Relaxed surfaces of TiW3P4 (Pm)

Miller indices refer to the conventional cell with roughly a = 5.7 Å, b = 3.3 Å, c = 6.2 Å, beta = 90.3°. A slab's termination, or an adsorbate's site, needn't be the most stable one. Unless it was free, the lattice is the bulk crystal's, which may come from another functional.

A (10-1) slab (12 P, 3 Ti and 9 W atoms), relaxed in PBEsol with the first 10 atoms held:
24
Lattice="3.2269 0 0 0 8.4428 0 0 0 26.3932" pbc="T T F"
P 0 2.427 10.58
P 1.613 0.371 11.592
P 1.613 5.195 12.115
W 1.613 2.8 12.443
W 0 7.083 12.364
W 1.613 0.332 14.024
Ti 0 4.635 13.96
P 0 2.234 14.241
P 0 7.064 14.802
P 1.613 5.008 15.813
P 1.613 4.258 7.43
P 1.613 0.581 7.83
W 0 2.527 8.191
W 1.613 6.638 8.273
Ti 0 0 9.695
W 1.613 4.135 9.855
P 0 6.075 9.961
P 1.613 1.377 16.348
W 0 3.277 16.545
W 1.613 7.447 16.711
Ti 0 0.793 18.118
W 1.613 4.842 18.196
P 0 6.787 18.475
P 0 3.191 19.004

A (101) slab (12 P, 3 Ti and 9 W atoms), relaxed in PBEsol with the first 10 atoms held:
24
Lattice="3.2269 0 0 0 8.4839 0 0 0 26.2972" pbc="T T F"
P 0 4.703 10.525
P 1.613 6.705 11.571
P 1.613 1.883 12.119
Ti 0 0.003 12.309
W 1.613 4.3 12.397
W 0 2.483 13.917
W 1.613 6.797 13.986
P 0 4.907 14.175
P 0 0.047 14.726
P 1.613 2.049 15.772
P 1.613 2.731 7.402
P 1.613 6.52 7.904
Ti 0 4.552 8.102
W 1.613 0.449 8.256
W 0 7.109 9.683
W 1.613 2.965 9.826
P 0 1.038 9.907
P 1.613 5.747 16.363
Ti 0 3.831 16.471
W 1.613 8.146 16.623
W 0 6.346 18.022
W 1.613 2.269 18.135
P 0 0.304 18.402
P 0 3.995 18.884

A (011) slab (16 P, 4 Ti and 12 W atoms), relaxed in PBEsol with the first 12 atoms held:
32
Lattice="5.6834 0 0 -0.0306 7.0526 0 0 0 25.1714" pbc="T T F"
W 0.105 1.377 10.976
W 2.832 4.909 10.98
W 2.933 2.066 11.331
Ti 5.657 5.576 11.323
P 1.1 3.488 12.063
P 1.79 6.995 12.053
P 4.655 1.994 13.109
P 3.911 5.567 13.133
W 2.832 3.433 13.849
W 0.075 6.953 13.846
W 2.933 0.589 14.2
Ti 5.657 4.099 14.192
P 4.581 4.859 7.341
P 3.905 1.479 7.418
W 0.047 2.822 8.298
W 2.936 6.336 8.272
Ti 5.646 0.034 8.453
W 2.918 3.529 8.555
P 1.845 1.401 9.097
P 1.106 5.001 9.118
P 4.647 3.462 10.283
P 3.926 7.042 10.293
P 1.076 2.017 14.89
P 1.805 5.499 14.875
P 4.708 0.555 16.049
P 3.918 4.059 16.102
W 2.766 1.943 16.585
W 0.094 5.48 16.601
W 2.879 6.21 16.863
Ti 0.069 2.657 17.053
P 1.165 0.504 17.79
P 1.818 4.128 17.786

A (210) slab (20 P, 5 Ti and 15 W atoms), relaxed in PBEsol with the first 16 atoms held:
40
Lattice="6.2711 0 0 0.0278 8.5995 0 0 0 24.8836" pbc="T T F"
W 2.378 1.134 10.894
W 3.167 5.44 10.886
P 3.908 3.088 11.116
P 1.614 7.391 11.112
P 4.747 0.469 11.649
P 0.828 4.781 11.635
Ti 6.271 2.419 11.876
W 5.535 6.71 11.886
W 2.378 3.555 13.027
W 3.167 7.862 13.019
P 1.586 1.214 13.245
P 3.908 5.51 13.248
P 4.747 2.89 13.782
P 0.828 7.203 13.768
W 5.507 0.532 14.019
Ti 6.271 4.841 14.009
P 4.893 4.13 7.36
P 0.742 8.532 7.359
Ti 6.218 6.233 7.728
W 5.58 1.867 7.865
P 3.654 0.795 8.623
W 3.198 3.141 8.845
P 1.723 5.037 8.776
W 2.341 7.428 8.856
P 0.898 2.396 9.478
P 4.699 6.674 9.506
Ti 6.248 0.014 9.73
W 5.559 4.314 9.735
W 3.098 1.685 15.13
W 2.419 5.966 15.174
P 1.493 3.585 15.41
P 3.987 7.895 15.378
P 0.759 1.036 16.072
W 5.434 2.843 16.051
Ti 0.094 7.225 16.15
P 4.944 5.214 16.192
W 3.095 4.046 17.031
W 2.45 8.301 17.047
P 3.744 1.761 17.522
P 1.793 6.06 17.596
